Relaxed structures: Hg0.25Cd0.5625Mg0.1875S/ZnSe0.75Te0.25 on GaAs(110)

Each layer is strained to the substrate's lattice, and an alloy is one quasirandom cell.

Bulk Hg0.25Cd0.5625Mg0.1875S, strained in its (110) plane (9 Cd, 4 Hg, 3 Mg and 16 S atoms), relaxed in r2SCAN+rVV10:
32
Lattice="7.9917 0 0 0 11.302 0 0 0 8.5378" pbc="T T T"
Mg 3.994 0.028 1.031
S 5.91 4.185 1.015
Hg 7.955 0.098 1.055
S 2.034 4.275 1.066
Mg 3.998 5.676 1.08
Cd 7.937 5.678 1.055
S 2.04 9.912 1.096
S 5.916 9.873 1.056
S 4.028 1.285 3.12
S 7.98 1.393 3.226
Hg 2.052 2.878 3.171
Cd 5.966 2.901 3.192
S 4.005 6.948 3.152
S 7.974 7.007 3.197
Cd 2.012 8.495 3.19
Cd 5.972 8.53 3.181
Cd 4.005 0.087 5.337
S 2.01 4.209 5.324
Cd 4.028 5.709 5.35
Cd 7.953 5.669 5.334
S 5.981 9.824 5.336
S 2.012 9.851 5.322
Cd 7.982 0.043 5.355
S 5.976 4.109 5.41
S 4.092 1.345 7.524
S 7.954 1.444 7.453
Hg 2.069 2.892 7.483
Mg 5.992 2.854 7.509
S 4.007 6.945 7.543
S 0 7.016 7.462
Cd 5.977 8.511 7.479
Hg 2.031 8.559 7.501

A superlattice of the two layers (18 Cd, 8 Hg, 6 Mg, 32 S, 24 Se, 8 Te and 32 Zn atoms), relaxed in r2SCAN:
128
Lattice="7.9917 0 0 0 11.302 0 0 0 33.6068" pbc="T T T"
Hg 7.991 0.093 1.01
S 2.011 4.145 0.952
S 5.955 9.832 1.012
S 5.961 4.099 1.09
Cd 7.967 5.627 1.135
S 2.026 9.831 1.076
Mg 3.997 5.497 1.191
Mg 3.99 11.192 1.262
Hg 2.029 2.797 3.097
Cd 5.988 8.43 3.121
S 4.01 6.849 3.193
Cd 2.009 8.394 3.166
S 4.023 1.219 3.259
S 0.006 1.273 3.254
Cd 5.998 2.782 3.253
S 7.982 6.909 3.291
S 2.019 4.092 5.305
S 2.021 9.73 5.33
S 5.984 9.702 5.32
Cd 4.025 5.613 5.4
Cd 7.972 5.559 5.426
Cd 7.99 11.219 5.389
Cd 4.01 11.266 5.447
S 5.982 4.018 5.455
S 7.942 1.328 7.483
Mg 5.984 2.745 7.527
Hg 2.05 2.787 7.476
S 0.002 6.922 7.535
Cd 5.98 8.421 7.491
Hg 2.036 8.458 7.522
S 4.084 1.249 7.604
S 4.014 6.846 7.589
S 5.93 4.077 9.568
S 2.052 4.161 9.619
Mg 4.019 5.556 9.648
S 5.908 9.773 9.622
Mg 3.988 11.233 9.645
Hg 7.95 11.299 9.641
Cd 7.958 5.57 9.659
S 2.041 9.814 9.657
S 4.025 1.18 11.724
Hg 2.052 2.78 11.736
Cd 5.97 2.781 11.731
S 4.007 6.83 11.722
Cd 2.02 8.389 11.744
Cd 5.97 8.422 11.748
S 7.987 1.283 11.82
S 7.979 6.905 11.796
S 5.984 4.011 13.939
S 2.006 4.086 13.913
Cd 4.018 5.591 13.931
Cd 7.966 5.565 13.936
S 2.004 9.744 13.881
S 5.994 9.719 13.911
Cd 4.004 11.264 13.939
Cd 7.989 11.255 13.972
Mg 6.003 2.762 16.011
S 4.072 1.301 16.086
S 7.932 1.299 16.123
Hg 2.007 2.813 16.121
S 4.016 6.887 16.103
S 7.985 6.882 16.097
Hg 2.003 8.45 16.069
Cd 6.002 8.438 16.081
Zn 4.02 0.079 18.045
Zn 0.002 0.075 18.09
Se 5.998 4.275 18.081
Zn 4.025 5.72 18.1
Zn 7.971 5.713 18.087
Se 2.004 4.356 18.244
Se 2.012 10.013 18.173
Se 6.004 9.975 18.203
Zn 6.014 2.821 20.036
Se 0.033 1.46 20.116
Se 3.992 1.464 20.063
Se 0.023 7.183 20.062
Se 3.996 7.177 20.092
Zn 2.011 2.884 20.187
Zn 2.007 8.597 20.162
Zn 6.012 8.57 20.21
Zn 4.011 0.073 22.064
Zn 0.089 5.806 22.054
Zn 3.908 5.767 22.078
Zn 0.01 0.148 22.184
Se 1.981 4.291 22.189
Te 6.012 4.288 22.156
Se 1.99 10.009 22.173
Se 6.022 10.01 22.191
Se 0.017 1.473 24.282
Te 3.979 1.465 24.267
Zn 1.913 3.012 24.298
Te 0.007 7.169 24.265
Te 3.977 7.16 24.272
Zn 1.998 8.784 24.297
Zn 5.982 8.758 24.295
Zn 6.079 2.946 24.375
Zn 0.003 0.12 26.333
Zn 3.975 0.045 26.43
Se 1.97 4.297 26.394
Se 5.992 4.3 26.402
Zn 3.974 5.698 26.424
Zn 7.98 5.716 26.425
Se 1.969 9.997 26.405
Se 6.003 10.001 26.4
Zn 5.984 2.822 28.345
Se 0.002 1.466 28.368
Se 3.961 1.479 28.383
Zn 1.972 2.896 28.405
Se 0 7.174 28.375
Se 3.971 7.186 28.375
Zn 1.971 8.593 28.415
Zn 5.996 8.574 28.411
Zn 3.977 0.068 30.356
Zn 7.971 0.117 30.41
Se 1.988 4.293 30.422
Zn 0.081 5.784 30.356
Zn 3.902 5.792 30.363
Se 1.969 9.996 30.444
Se 5.987 9.997 30.423
Te 5.989 4.287 30.473
Se 0.003 1.533 32.434
Zn 1.951 2.997 32.527
Te 0.01 7.226 32.502
Zn 5.948 8.76 32.549
Te 3.963 1.393 32.584
Te 3.971 7.128 32.577
Zn 2.03 8.801 32.606
Zn 6.021 2.925 32.698
